Relaxed surfaces of IrBa2 (P-3m1)

Miller indices refer to the conventional cell with roughly a = 4.5 Å, c = 7.9 Å. A slab's termination, or an adsorbate's site, needn't be the most stable one. Unless it was free, the lattice is the bulk crystal's, which may come from another functional.

A (0001) slab (4 Ba and 2 Ir atoms), relaxed in r2SCAN+rVV10:
6
Lattice="4.4891 0 0 -2.2445 3.8877 0 0 0 26.2217" pbc="T T F"
Ba 2.245 1.296 7.928
Ir 0 0 9.465
Ba 0 2.592 11.06
Ba 2.245 1.296 15.162
Ir 0 0 16.756
Ba 0 2.592 18.294
